Relaxed point defects in Bi2Se3 (C2/m)

Each is one defect in a periodic cell, named by the atoms that it adds and removes. Nearby atoms may have rearranged, and its site needn't be the most stable one. Unless it was free, the lattice is the bulk crystal's, which may come from another functional.

One interstitial Se atom (Bi20Se31, charge -2), relaxed in r2SCAN+rVV10:
51
Lattice="-0.5838 0 9.5391 7.4616 -10.1101 -0.0381 7.4616 10.1101 -0.0381" pbc="T T T"
Se 9.821 -2.018 1.144
Se 6.415 -8.107 1.187
Se 9.865 -6.113 1.176
Se 6.364 -4.07 1.19
Se 6.392 -0.009 1.175
Se 9.913 2.105 1.22
Se 2.578 0.062 1.36
Se 6.343 4.233 1.454
Se 9.93 6.1 1.455
Se 6.378 8.016 1.502
Bi 7.592 -6.054 2.638
Bi 11.242 -4.026 2.639
Bi 7.58 -2.043 2.64
Bi 7.638 1.936 2.642
Bi 11.21 0.006 2.656
Bi 0.238 0.124 2.729
Bi 3.855 2.126 2.842
Bi 3.982 -2.012 2.852
Bi 11.389 4.084 2.856
Bi 7.682 6.096 3.125
Se 9.145 0.067 4.424
Se 9.198 -4.072 4.478
Se 12.179 -1.95 4.512
Se 1.922 -1.894 4.618
Se 12.531 1.881 4.635
Se 1.797 1.997 4.577
Se 9.294 3.952 4.611
Se 4.929 4.134 4.695
Se 4.845 -4.056 4.821
Se 5.114 0.108 4.757
Se 6.902 6.447 6.064
Bi 6.642 -6.176 6.49
Bi 6.608 -2.103 6.477
Bi 10.328 -2.041 6.493
Bi 6.852 2.147 6.515
Bi 10.69 1.917 6.649
Bi 2.948 4.065 6.551
Bi 9.671 6.084 6.624
Bi 6.924 9.531 6.554
Bi 3.182 0.068 6.734
Se 7.938 -8.265 7.784
Se 7.944 0.01 7.828
Se 7.827 -4.128 7.878
Se 12.015 -0.261 7.939
Se 4.427 -6.143 8.022
Se 4.447 -2.026 8.035
Se 4.554 2.203 8.031
Se 11.335 -4.013 8.207
Se 8.33 3.829 8.166
Se 1.066 -1.746 8.455
Bi 6.67 6.086 8.819

One interstitial Se atom (Bi20Se31), relaxed in r2SCAN+rVV10:
51
Lattice="-0.5838 0 9.5391 7.4616 -10.1101 -0.0381 7.4616 10.1101 -0.0381" pbc="T T T"
Se 7.409 -4.235 0.162
Se 2.932 3.869 1.13
Se 6.378 -8.135 1.313
Se 9.987 2.094 1.342
Se 6.521 4.098 1.349
Se 9.727 -2.083 1.406
Se 2.465 0.011 1.408
Se 6.444 8.13 1.378
Se 6.473 0.045 1.467
Se 9.878 6.094 1.485
Bi 7.894 -6.035 2.212
Se 5.931 -3.787 2.152
Bi 11.357 -4.066 2.69
Bi 11.29 -0.054 2.712
Bi 3.997 1.966 2.839
Bi 7.686 2.122 2.804
Bi 0.155 0.069 2.864
Bi 7.566 6.109 2.883
Bi 3.667 -1.996 3.03
Bi 11.291 4.055 2.968
Bi 7.616 -1.796 3.142
Se 9.378 -4.157 4.522
Se 1.931 2.04 4.617
Se 12.529 -2.042 4.67
Se 9.374 0.079 4.673
Se 12.472 1.941 4.741
Se 5.161 4.052 4.744
Se 9.272 4.071 4.8
Se 1.696 -1.982 4.928
Se 4.864 -4.008 5.032
Se 5.068 -0.025 4.954
Bi 6.74 -6.212 6.25
Bi 10.537 -2.045 6.502
Bi 6.65 -1.913 6.626
Bi 14.207 -0.103 6.64
Bi 3.137 4.024 6.565
Bi 6.798 2.036 6.695
Bi 10.54 2.024 6.684
Bi 6.795 6.065 6.727
Bi 3.016 0.037 6.765
Bi 3.033 -4.08 6.978
Se 8.207 -4.19 7.572
Se 7.939 -8.081 7.922
Se 4.67 -6.116 8.082
Se 11.865 -0.08 8.065
Se 7.967 -0.019 8.104
Se 4.492 2.041 8.142
Se 4.438 6.083 8.068
Se 7.933 4.043 8.194
Se 4.458 -1.981 8.265
Se 7.888 8.091 8.255

One interstitial Se atom (Bi20Se31, charge -1, atomic moments summing to 0.6 μB), loosely relaxed in r2SCAN+rVV10:
51
Lattice="-0.5838 0 9.5391 7.4616 -10.1101 -0.0381 7.4616 10.1101 -0.0381" pbc="T T T"
Se 7.422 -4.196 0.174
Se 2.979 3.868 1.099
Se 6.408 -8.126 1.323
Se 10.002 2.075 1.309
Se 9.816 -2.057 1.352
Se 2.476 0.008 1.423
Se 6.555 4.091 1.375
Se 6.468 8.133 1.422
Se 9.889 6.104 1.487
Se 6.424 0.011 1.573
Bi 7.938 -6.033 2.204
Se 5.956 -3.845 2.223
Bi 11.396 -4.027 2.587
Bi 11.366 -0.075 2.621
Bi 7.718 2.104 2.819
Bi 0.191 0.079 2.905
Bi 4.009 1.96 2.856
Bi 11.286 4.043 2.947
Bi 7.596 6.112 2.923
Bi 3.709 -1.998 3.056
Bi 7.648 -1.844 3.262
Se 9.432 -4.142 4.468
Se 9.441 0.064 4.595
Se 1.887 2.093 4.586
Se 12.548 -2.036 4.676
Se 12.476 1.962 4.739
Se 5.166 4.039 4.755
Se 9.25 4.053 4.768
Se 1.678 -1.966 4.903
Se 4.975 -0.035 5.026
Se 4.791 -3.993 5.098
Bi 6.72 -6.194 6.243
Bi 6.648 -1.952 6.529
Bi 10.513 -2.032 6.476
Bi 14.177 -0.099 6.592
Bi 3.125 4.023 6.559
Bi 6.774 2.009 6.663
Bi 10.518 2.041 6.661
Bi 6.776 6.05 6.672
Bi 2.964 0.013 6.883
Bi 3.009 -4.031 7.105
Se 8.215 -4.188 7.561
Se 7.889 -8.062 7.915
Se 11.857 -0.065 8.039
Se 7.984 -0.041 8.04
Se 4.435 6.085 8.043
Se 4.642 -6.109 8.1
Se 4.485 2.035 8.153
Se 7.896 4.023 8.166
Se 7.82 8.086 8.215
Se 4.372 -1.951 8.344
